Relaxed point defects in AgCuZnGeTe4 (I-4)

Each is one defect in a periodic cell, named by the atoms that it adds and removes. Nearby atoms may have rearranged, and its site needn't be the most stable one. Unless it was free, the lattice is the bulk crystal's, which may come from another functional.

One interstitial H atom (Ag6Cu6Ge6HTe24Zn6, charge +1), loosely relaxed in r2SCAN:
49
Lattice="3.066 -9.1981 -6.1399 3.066 9.1981 -6.1399 9.1981 -3.066 6.1399" pbc="T T T"
Zn 6.13 -3.084 -9.261
Te 4.679 -4.675 -7.666
Te 7.685 -1.523 -7.725
Te 4.649 1.461 -7.721
Cu 5.909 -0.305 -6.458
Ag 3.082 -3.04 -6.164
Cu 6.113 -6.127 -6.145
Ag 9.218 -3.087 -6.062
H 6.483 0.675 -5.148
Te 4.677 -7.613 -4.656
Te 4.683 4.64 -4.671
Te 7.555 -4.674 -4.615
Te 13.696 -4.66 -4.633
Te 4.686 -1.464 -4.586
Te 10.86 -1.456 -4.633
Te 7.744 1.666 -4.394
Ge 6.138 -9.168 -3.107
Zn 3.091 -6.105 -3.126
Zn 9.22 -6.13 -3.078
Ge 6.17 -3.059 -3.073
Ge 12.254 -3.081 -3.097
Zn 3.052 0.055 -3.057
Ge 6.075 3.205 -2.959
Zn 9.329 -0.097 -2.945
Te 4.516 -4.459 -1.553
Te 10.683 -10.613 -1.529
Te 7.747 -7.771 -1.532
Te 10.668 -4.494 -1.521
Te 1.61 -1.603 -1.515
Te 7.733 -1.631 -1.482
Te 4.544 1.646 -1.486
Te 10.727 1.649 -1.49
Te 7.774 4.548 -1.475
Ag 6.129 -6.11 -0.137
Cu 9.228 -9.177 -0.012
Cu 3.055 -3.053 -0.003
Cu 9.186 -3.096 0.011
Ag 12.248 -0.065 0.008
Ag 6.121 -0.009 0.008
Cu 9.21 3.049 0.006
Ag 12.239 6.122 -0.029
Te 10.641 -7.688 1.501
Te 7.728 -4.568 1.508
Te 4.486 -1.592 1.514
Te 10.597 -1.601 1.534
Te 7.758 1.588 1.507
Ge 9.224 -6.101 3.059
Zn 6.153 -3.03 3.054
Ge 9.203 0.033 3.07

One interstitial H atom (Ag6Cu6Ge6HTe24Zn6, charge -1), loosely relaxed in r2SCAN:
49
Lattice="3.066 -9.1981 -6.1399 3.066 9.1981 -6.1399 9.1981 -3.066 6.1399" pbc="T T T"
Ge 9.17 -0.002 -9.186
Zn 6.052 3.025 -9.154
Zn 6.225 -3.175 -9.04
Te 4.586 1.402 -7.676
Te 4.626 -4.719 -7.572
Te 7.623 -1.445 -7.596
Cu 6.101 0.015 -6.171
Ag 9.141 3.048 -6.152
Cu 6.13 -6.166 -6.113
Ag 9.21 -3.115 -6.11
Cu 12.191 0.01 -6.097
Cu 6.085 6.135 -6.144
H 3.037 6.237 -5.661
Te 14.112 -5.026 -4.856
Te 4.684 -1.487 -4.667
Te 4.666 -7.607 -4.587
Te 7.53 -4.66 -4.591
Te 10.764 -1.466 -4.594
Te 7.553 1.43 -4.612
Te 4.703 4.616 -4.584
Ge 12.313 -3.2 -3.259
Ge 6.094 -3.053 -3.061
Zn 3.091 0.024 -3.142
Zn 9.157 -0.05 -3.103
Ge 6.173 3.034 -3.075
Ge 12.232 3.06 -3.071
Zn 9.195 -6.085 -3.013
Zn 9.168 6.11 -3.042
Te 1.636 -1.6 -1.597
Te 10.648 1.526 -1.588
Te 10.598 -10.607 -1.503
Te 7.707 -7.748 -1.52
Te 4.494 -4.501 -1.517
Te 10.625 -4.437 -1.514
Te 7.68 -1.621 -1.494
Te 4.537 1.624 -1.527
Te 7.742 4.465 -1.476
Ag 12.172 -6.106 -0.019
Cu 9.13 -3.066 0.031
Ag 12.251 -0.027 0.012
Cu 9.218 2.962 -0.045
Ag 6.095 0.001 0.052
Te 10.598 -7.73 1.532
Te 7.702 -4.557 1.532
Te 4.455 -1.61 1.548
Te 10.581 -1.586 1.516
Te 7.743 1.615 1.548
Ge 9.173 0.008 3.092
Ag 9.231 -2.985 6.032

Ni in place of one Cu atom (Ag6Cu5Ge6NiTe24Zn6, charge +1, atomic moments summing to 1.6 μB), relaxed in r2SCAN:
48
Lattice="3.066 -9.1981 -6.1399 3.066 9.1981 -6.1399 9.1981 -3.066 6.1399" pbc="T T T"
Zn 6.109 -3.083 -9.209
Te 7.588 -1.401 -7.659
Te 4.663 -4.699 -7.644
Te 4.714 1.427 -7.644
Ag 9.174 -3.066 -6.156
Cu 6.133 -6.127 -6.128
Ag 3.066 -3.056 -6.142
Ni 6.128 -0.019 -6.149
Ag 9.156 3.024 -6.149
Cu 6.122 6.127 -6.133
Te 4.68 -7.612 -4.638
Te 7.566 -4.66 -4.609
Te 13.697 -4.677 -4.627
Te 10.856 -1.485 -4.641
Te 4.712 -1.441 -4.621
Te 7.527 1.423 -4.623
Te 4.682 4.652 -4.621
Ge 6.152 -9.145 -3.086
Zn 3.11 -6.106 -3.078
Zn 9.224 -6.129 -3.078
Ge 6.167 -3.054 -3.052
Ge 12.278 -3.085 -3.081
Zn 3.041 0.031 -3.069
Zn 9.23 -0.026 -3.082
Ge 6.098 3.065 -3.052
Te 10.678 -10.627 -1.521
Te 7.749 -7.743 -1.506
Te 4.546 -4.477 -1.512
Te 10.675 -4.49 -1.513
Te 1.605 -1.63 -1.522
Te 7.751 -1.62 -1.51
Te 4.52 1.62 -1.506
Te 10.676 1.622 -1.526
Te 7.727 4.506 -1.522
Cu 9.217 -9.186 -0.005
Cu 9.181 -3.093 0.013
Ag 6.114 -0.025 -0.012
Ag 12.261 -0.026 -0.012
Cu 9.188 3.05 -0.014
Ag 12.251 6.111 -0.022
Te 10.644 -7.715 1.53
Te 7.721 -4.568 1.511
Te 4.472 -1.593 1.534
Te 10.598 -1.592 1.515
Te 7.747 1.578 1.507
Ge 9.203 -6.115 3.066
Zn 6.134 -3.043 3.065
Ge 9.193 0.018 3.069

Ni in place of one Cu atom (Ag6Cu5Ge6NiTe24Zn6, charge +3, atomic moments summing to 1.6 μB), relaxed in r2SCAN:
48
Lattice="3.066 -9.1981 -6.1399 3.066 9.1981 -6.1399 9.1981 -3.066 6.1399" pbc="T T T"
Zn 6.115 -3.065 -9.229
Te 4.677 -4.694 -7.65
Te 7.579 -1.406 -7.648
Te 4.714 1.42 -7.634
Ag 9.174 -3.058 -6.162
Ag 3.079 -3.041 -6.152
Cu 6.141 -6.114 -6.122
Ni 6.13 -0.017 -6.146
Ag 9.164 3.017 -6.149
Cu 6.113 6.134 -6.113
Te 4.691 -7.612 -4.635
Te 13.686 -4.681 -4.637
Te 7.575 -4.646 -4.606
Te 10.845 -1.497 -4.635
Te 4.721 -1.439 -4.623
Te 7.521 1.42 -4.621
Te 4.668 4.638 -4.616
Ge 6.137 -9.161 -3.08
Zn 3.104 -6.126 -3.077
Zn 9.225 -6.133 -3.088
Ge 6.16 -3.058 -3.053
Ge 12.291 -3.075 -3.088
Zn 3.043 0.036 -3.08
Zn 9.237 -0.016 -3.086
Ge 6.109 3.076 -3.059
Ge 12.258 3.063 -3.067
Zn 9.177 6.136 -3.078
Te 10.656 -10.633 -1.532
Te 7.761 -7.753 -1.512
Te 4.523 -4.485 -1.503
Te 10.663 -4.491 -1.52
Te 1.616 -1.626 -1.526
Te 7.759 -1.622 -1.51
Te 4.51 1.623 -1.511
Te 10.673 1.612 -1.513
Te 7.72 4.503 -1.511
Cu 9.224 -9.183 0.021
Cu 9.181 -3.093 0.023
Ag 6.121 -0.015 -0.019
Ag 12.268 -0.03 -0.02
Cu 9.187 3.049 -0.02
Ag 12.248 6.125 -0.017
Te 10.665 -7.703 1.534
Te 7.721 -4.576 1.519
Te 4.476 -1.576 1.535
Te 10.607 -1.587 1.51
Te 7.753 1.579 1.502
Ge 9.195 0.018 3.06

Ni in place of one Cu atom (Ag6Cu5Ge6NiTe24Zn6, atomic moments summing to 0.9 μB), relaxed in r2SCAN:
48
Lattice="3.066 -9.1981 -6.1399 3.066 9.1981 -6.1399 9.1981 -3.066 6.1399" pbc="T T T"
Zn 6.119 -3.056 -9.208
Te 4.67 -4.697 -7.652
Te 7.529 -1.382 -7.626
Te 4.764 1.412 -7.616
Ag 9.144 -3.054 -6.166
Ag 3.091 3.034 -6.16
Cu 6.137 -6.134 -6.137
Ni 6.13 -0.007 -6.096
Cu 12.255 -0.007 -6.147
Cu 6.131 6.127 -6.124
Te 4.677 -1.497 -4.67
Te 4.694 -7.616 -4.632
Te 7.553 -4.654 -4.603
Te 13.685 -4.663 -4.619
Te 10.826 -1.493 -4.628
Te 7.562 1.477 -4.641
Te 4.688 4.658 -4.607
Ge 6.128 -9.175 -3.056
Zn 3.103 -6.119 -3.07
Zn 9.218 -6.116 -3.074
Ge 12.29 -3.05 -3.057
Ge 6.138 -3.033 -3.066
Zn 3.085 0.004 -3.087
Zn 9.214 0.009 -3.092
Ge 6.144 3.078 -3.06
Te 10.683 -10.621 -1.517
Te 7.745 -7.747 -1.516
Te 4.545 -4.48 -1.513
Te 10.681 -4.49 -1.515
Te 1.62 -1.622 -1.516
Te 7.751 -1.611 -1.516
Te 4.542 1.633 -1.522
Te 10.687 1.628 -1.511
Te 7.735 4.533 -1.499
Ag 12.223 -6.183 -0.01
Ag 6.124 -6.132 -0.02
Cu 9.196 -3.072 0.003
Ag 6.113 -0.022 -0.01
Cu 9.193 3.059 -0.012
Ag 12.254 6.113 -0.015
Te 10.609 -7.747 1.548
Te 7.756 -4.546 1.52
Te 4.486 -1.595 1.546
Te 10.625 -1.589 1.521
Te 7.751 1.585 1.508
Ge 9.209 -6.113 3.076
Zn 6.151 -3.05 3.071
Ge 9.203 0.018 3.064

One Zn vacancy (Ag6Cu6Ge6Te24Zn5), relaxed in r2SCAN+rVV10:
47
Lattice="3.0489 -9.1468 -6.1022 3.0489 9.1468 -6.1022 12.1958 24.3916 0" pbc="T T T"
Te 10.569 10.612 -10.749
Te 16.671 22.818 -10.702
Ge 9.138 12.187 -9.178
Ge 9.13 6.116 -9.103
Zn 12.2 15.253 -9.145
Ge 15.248 18.289 -9.141
Ge 15.252 24.38 -9.085
Te 4.716 1.46 -7.779
Te 7.471 4.639 -7.788
Te 4.633 -4.665 -7.587
Te 4.618 7.547 -7.61
Te 10.781 7.572 -7.632
Te 7.544 10.767 -7.601
Te 10.729 13.613 -7.614
Te 13.663 16.86 -7.576
Te 10.718 19.706 -7.582
Te 13.639 22.912 -7.572
Cu 6.038 0.024 -6.167
Ag 3.113 2.969 -6.199
Ag 9.068 3.135 -6.201
Cu 6.14 6.063 -6.174
Ag 9.156 9.144 -6.106
Cu 6.063 12.15 -6.054
Cu 12.205 12.186 -6.103
Ag 9.135 15.244 -6.098
Cu 12.236 18.352 -6.051
Cu 12.191 24.399 -6.1
Ag 3.136 9.21 -6.02
Ag 15.169 21.264 -6.013
Te 4.668 -1.462 -4.62
Te 4.662 4.628 -4.636
Te 7.545 7.515 -4.623
Te 10.76 10.742 -4.576
Te 7.512 13.664 -4.573
Te 10.787 16.811 -4.595
Te 10.712 22.948 -4.627
Te 13.645 25.866 -4.613
Te 4.64 10.814 -4.44
Te 13.661 19.671 -4.425
Zn 3.053 -0.011 -3.06
Zn 3.042 6.09 -3.067
Ge 6.101 9.152 -3.115
Zn 9.176 18.326 -3.092
Ge 12.201 21.35 -3.12
Zn 9.111 12.187 -3.02
Te 4.513 7.715 -1.533
Te 10.63 19.922 -1.526
